Relaxed structures from a DFT study of Ta on Ni's site in Ni (Fm-3m)

They can include metastable forms and reference structures, such as a clean host or a free molecule. Learned potentials proposed many of the starting structures, and made any amorphous part.

A periodic cell (Ni107Ta, net moment 69.6 μB), relaxed in RPBE:
108
Lattice="0 -10.6589 0 -10.6589 0 0 0 0 -10.6589" pbc="T T T"
Ni -7.109 -8.883 -8.887
Ni -3.557 -8.882 -8.887
Ta -0.004 -8.884 -8.887
Ni -8.857 -7.076 -8.888
Ni -5.333 -7.105 -8.888
Ni -1.811 -7.076 -8.887
Ni -7.086 -5.306 -8.887
Ni -3.581 -5.305 -8.888
Ni -0.004 -5.329 -8.888
Ni -8.885 -3.553 -8.888
Ni -5.334 -3.553 -8.889
Ni -1.783 -3.553 -8.888
Ni -7.085 -1.801 -8.889
Ni -3.581 -1.801 -8.888
Ni -0.004 -1.778 -8.888
Ni -8.857 -0.031 -8.888
Ni -5.332 -0.002 -8.888
Ni -1.81 -0.032 -8.887
Ni -8.857 -8.884 -7.083
Ni -5.332 -8.882 -7.11
Ni -1.811 -8.883 -7.081
Ni -7.102 -7.1 -7.107
Ni -3.564 -7.101 -7.106
Ni -0.005 -7.076 -7.082
Ni -8.881 -5.322 -7.106
Ni -5.334 -5.328 -7.106
Ni -1.787 -5.322 -7.106
Ni -7.109 -3.553 -7.106
Ni -3.559 -3.554 -7.106
Ni -0.004 -3.553 -7.11
Ni -8.881 -1.784 -7.106
Ni -5.334 -1.778 -7.106
Ni -1.787 -1.785 -7.106
Ni -7.102 -0.006 -7.105
Ni -3.564 -0.006 -7.105
Ni -0.004 -0.031 -7.082
Ni -7.085 -8.883 -5.311
Ni -3.581 -8.883 -5.311
Ni -0.004 -8.883 -5.334
Ni -8.881 -7.1 -5.327
Ni -5.334 -7.1 -5.334
Ni -1.787 -7.1 -5.328
Ni -7.108 -5.327 -5.333
Ni -3.56 -5.327 -5.333
Ni -0.004 -5.305 -5.311
Ni -8.88 -3.552 -5.334
Ni -5.334 -3.553 -5.333
Ni -1.787 -3.553 -5.333
Ni -7.107 -1.779 -5.333
Ni -3.56 -1.779 -5.332
Ni -0.003 -1.802 -5.311
Ni -8.88 -0.006 -5.327
Ni -5.333 -0.006 -5.334
Ni -1.787 -0.006 -5.327
Ni -8.884 -8.882 -3.559
Ni -5.334 -8.882 -3.559
Ni -1.782 -8.882 -3.559
Ni -7.109 -7.1 -3.559
Ni -3.559 -7.1 -3.559
Ni -0.003 -7.104 -3.559
Ni -8.88 -5.328 -3.56
Ni -5.334 -5.327 -3.559
Ni -1.787 -5.328 -3.559
Ni -7.107 -3.553 -3.559
Ni -3.56 -3.553 -3.559
Ni -0.004 -3.553 -3.559
Ni -8.88 -1.778 -3.558
Ni -5.334 -1.779 -3.559
Ni -1.787 -1.778 -3.559
Ni -7.108 -0.006 -3.558
Ni -3.558 -0.006 -3.559
Ni -0.004 -0.002 -3.559
Ni -7.085 -8.882 -1.806
Ni -3.581 -8.882 -1.807
Ni -0.004 -8.882 -1.783
Ni -8.88 -7.101 -1.789
Ni -5.333 -7.1 -1.783
Ni -1.786 -7.1 -1.79
Ni -7.107 -5.328 -1.785
Ni -3.559 -5.328 -1.785
Ni -0.004 -5.305 -1.807
Ni -8.88 -3.554 -1.784
Ni -5.334 -3.553 -1.785
Ni -1.787 -3.553 -1.784
Ni -7.107 -1.779 -1.785
Ni -3.56 -1.779 -1.785
Ni -0.004 -1.8 -1.806
Ni -8.88 -0.006 -1.79
Ni -5.333 -0.006 -1.784
Ni -1.786 -0.006 -1.79
Ni -8.857 -8.882 -0.035
Ni -5.333 -8.882 -0.008
Ni -1.81 -8.882 -0.037
Ni -7.103 -7.101 -0.012
Ni -3.564 -7.1 -0.012
Ni -0.003 -7.077 -0.036
Ni -8.88 -5.322 -0.011
Ni -5.334 -5.328 -0.012
Ni -1.787 -5.322 -0.012
Ni -7.108 -3.554 -0.012
Ni -3.559 -3.554 -0.013
Ni -0.004 -3.554 -0.009
Ni -8.881 -1.784 -0.012
Ni -5.333 -1.778 -0.012
Ni -1.787 -1.785 -0.013
Ni -7.102 -0.006 -0.012
Ni -3.564 -0.006 -0.012
Ni -0.003 -0.031 -0.036

A periodic cell (Ni107Ta, net moment 66.3 μB), relaxed in RPBE:
108
Lattice="0 -10.6589 0 -10.6589 0 0 0 0 -10.6589" pbc="T T T"
Ni -7.105 -8.882 -8.882
Ni -3.554 -8.882 -8.882
Ta 0 -8.882 -8.882
Ni -8.852 -7.076 -8.882
Ni -5.329 -7.104 -8.882
Ni -1.807 -7.076 -8.882
Ni -7.082 -5.306 -8.882
Ni -3.577 -5.306 -8.882
Ni 0 -5.329 -8.882
Ni -8.88 -3.553 -8.882
Ni -5.329 -3.553 -8.882
Ni -1.779 -3.553 -8.882
Ni -7.082 -1.8 -8.882
Ni -3.577 -1.8 -8.882
Ni 0 -1.777 -8.882
Ni -8.852 -0.03 -8.882
Ni -5.329 -0.002 -8.882
Ni -1.807 -0.03 -8.882
Ni -8.852 -8.882 -7.076
Ni -5.329 -8.882 -7.104
Ni -1.807 -8.882 -7.076
Ni -7.098 -7.1 -7.1
Ni -3.561 -7.1 -7.1
Ni 0 -7.076 -7.076
Ni -8.877 -5.322 -7.1
Ni -5.329 -5.328 -7.1
Ni -1.782 -5.322 -7.1
Ni -7.104 -3.553 -7.1
Ni -3.555 -3.553 -7.1
Ni 0 -3.553 -7.104
Ni -8.877 -1.784 -7.1
Ni -5.329 -1.778 -7.1
Ni -1.782 -1.784 -7.1
Ni -7.098 -0.006 -7.1
Ni -3.561 -0.006 -7.1
Ni 0 -0.03 -7.076
Ni -7.082 -8.882 -5.306
Ni -3.577 -8.882 -5.306
Ni 0 -8.882 -5.329
Ni -8.877 -7.1 -5.322
Ni -5.329 -7.1 -5.328
Ni -1.782 -7.1 -5.322
Ni -7.104 -5.327 -5.327
Ni -3.555 -5.327 -5.327
Ni 0 -5.306 -5.306
Ni -8.876 -3.553 -5.328
Ni -5.329 -3.553 -5.327
Ni -1.783 -3.553 -5.328
Ni -7.104 -1.779 -5.327
Ni -3.555 -1.779 -5.327
Ni 0 -1.8 -5.306
Ni -8.877 -0.006 -5.322
Ni -5.329 -0.006 -5.328
Ni -1.782 -0.006 -5.322
Ni -8.88 -8.882 -3.553
Ni -5.329 -8.882 -3.553
Ni -1.779 -8.882 -3.553
Ni -7.104 -7.1 -3.553
Ni -3.555 -7.1 -3.553
Ni 0 -7.104 -3.553
Ni -8.876 -5.328 -3.553
Ni -5.329 -5.327 -3.553
Ni -1.783 -5.328 -3.553
Ni -7.103 -3.553 -3.553
Ni -3.556 -3.553 -3.553
Ni 0 -3.553 -3.553
Ni -8.876 -1.778 -3.553
Ni -5.329 -1.779 -3.553
Ni -1.783 -1.778 -3.553
Ni -7.104 -0.006 -3.553
Ni -3.555 -0.006 -3.553
Ni 0 -0.002 -3.553
Ni -7.082 -8.882 -1.8
Ni -3.577 -8.882 -1.8
Ni 0 -8.882 -1.777
Ni -8.877 -7.1 -1.784
Ni -5.329 -7.1 -1.778
Ni -1.782 -7.1 -1.784
Ni -7.104 -5.327 -1.779
Ni -3.555 -5.327 -1.779
Ni 0 -5.306 -1.8
Ni -8.876 -3.553 -1.778
Ni -5.329 -3.553 -1.779
Ni -1.783 -3.553 -1.778
Ni -7.104 -1.779 -1.779
Ni -3.555 -1.779 -1.779
Ni 0 -1.8 -1.8
Ni -8.877 -0.006 -1.784
Ni -5.329 -0.006 -1.778
Ni -1.782 -0.006 -1.784
Ni -8.852 -8.882 -0.03
Ni -5.329 -8.882 -0.002
Ni -1.807 -8.882 -0.03
Ni -7.098 -7.1 -0.006
Ni -3.561 -7.1 -0.006
Ni 0 -7.076 -0.03
Ni -8.877 -5.322 -0.006
Ni -5.329 -5.328 -0.006
Ni -1.782 -5.322 -0.006
Ni -7.104 -3.553 -0.006
Ni -3.555 -3.553 -0.006
Ni 0 -3.553 -0.002
Ni -8.877 -1.784 -0.006
Ni -5.329 -1.778 -0.006
Ni -1.782 -1.784 -0.006
Ni -7.098 -0.006 -0.006
Ni -3.561 -0.006 -0.006
Ni 0 -0.03 -0.03

A periodic cell (Ni107Ta, net moment 62.4 μB), relaxed in PBEsol:
108
Lattice="0 -10.388 0 -10.388 0 0 0 0 -10.388" pbc="T T T"
Ni -6.925 -8.657 -8.657
Ni -3.464 -8.657 -8.657
Ta 0 -8.657 -8.657
Ni -8.623 -6.892 -8.657
Ni -5.194 -6.923 -8.657
Ni -1.765 -6.892 -8.657
Ni -6.903 -5.172 -8.657
Ni -3.485 -5.172 -8.657
Ni 0 -5.193 -8.657
Ni -8.654 -3.463 -8.657
Ni -5.194 -3.463 -8.657
Ni -1.734 -3.463 -8.657
Ni -6.903 -1.754 -8.657
Ni -3.485 -1.754 -8.657
Ni 0 -1.732 -8.657
Ni -8.623 -0.033 -8.657
Ni -5.194 -0.002 -8.657
Ni -1.765 -0.033 -8.657
Ni -8.623 -8.657 -6.892
Ni -5.194 -8.657 -6.923
Ni -1.765 -8.657 -6.892
Ni -6.916 -6.919 -6.919
Ni -3.472 -6.919 -6.919
Ni 0 -6.892 -6.892
Ni -8.65 -5.185 -6.919
Ni -5.194 -5.192 -6.919
Ni -1.738 -5.185 -6.919
Ni -6.923 -3.463 -6.919
Ni -3.465 -3.463 -6.919
Ni 0 -3.463 -6.923
Ni -8.65 -1.74 -6.919
Ni -5.194 -1.734 -6.919
Ni -1.738 -1.74 -6.919
Ni -6.916 -0.006 -6.919
Ni -3.472 -0.006 -6.919
Ni 0 -0.033 -6.892
Ni -6.903 -8.657 -5.172
Ni -3.485 -8.657 -5.172
Ni 0 -8.657 -5.193
Ni -8.65 -6.919 -5.185
Ni -5.194 -6.919 -5.192
Ni -1.738 -6.919 -5.185
Ni -6.923 -5.191 -5.191
Ni -3.465 -5.191 -5.191
Ni 0 -5.172 -5.172
Ni -8.651 -3.463 -5.192
Ni -5.194 -3.463 -5.191
Ni -1.737 -3.463 -5.192
Ni 0 -1.754 -5.172
Ni -6.923 -1.734 -5.191
Ni -3.465 -1.734 -5.191
Ni -8.65 -0.006 -5.185
Ni -5.194 -0.006 -5.192
Ni -1.738 -0.006 -5.185
Ni -8.654 -8.657 -3.463
Ni -5.194 -8.657 -3.463
Ni -1.734 -8.657 -3.463
Ni -6.923 -6.919 -3.463
Ni -3.465 -6.919 -3.463
Ni 0 -6.923 -3.463
Ni -8.651 -5.192 -3.463
Ni -5.194 -5.191 -3.463
Ni -1.737 -5.192 -3.463
Ni -6.923 -3.463 -3.463
Ni -3.465 -3.463 -3.463
Ni 0 -3.463 -3.463
Ni -8.651 -1.734 -3.463
Ni -5.194 -1.734 -3.463
Ni -1.737 -1.734 -3.463
Ni -6.923 -0.006 -3.463
Ni -3.465 -0.006 -3.463
Ni 0 -0.002 -3.463
Ni -6.903 -8.657 -1.754
Ni -3.485 -8.657 -1.754
Ni 0 -5.172 -1.754
Ni 0 -1.754 -1.754
Ni 0 -8.657 -1.732
Ni -8.65 -6.919 -1.74
Ni -5.194 -6.919 -1.734
Ni -1.738 -6.919 -1.74
Ni -6.923 -5.191 -1.734
Ni -3.465 -5.191 -1.734
Ni -8.651 -3.463 -1.734
Ni -5.194 -3.463 -1.734
Ni -1.737 -3.463 -1.734
Ni -6.923 -1.734 -1.734
Ni -3.465 -1.734 -1.734
Ni -8.65 -0.006 -1.74
Ni -5.194 -0.006 -1.734
Ni -1.738 -0.006 -1.74
Ni -8.623 -8.657 -0.033
Ni -5.194 -8.657 -0.002
Ni -1.765 -8.657 -0.033
Ni -6.916 -6.919 -0.006
Ni -3.472 -6.919 -0.006
Ni 0 -6.892 -0.033
Ni -8.65 -5.185 -0.006
Ni -5.194 -5.192 -0.006
Ni -1.738 -5.185 -0.006
Ni -6.923 -3.463 -0.006
Ni -3.465 -3.463 -0.006
Ni 0 -3.463 -0.002
Ni -8.65 -1.74 -0.006
Ni -5.194 -1.734 -0.006
Ni -1.738 -1.74 -0.006
Ni -6.916 -0.006 -0.006
Ni -3.472 -0.006 -0.006
Ni 0 -0.033 -0.033
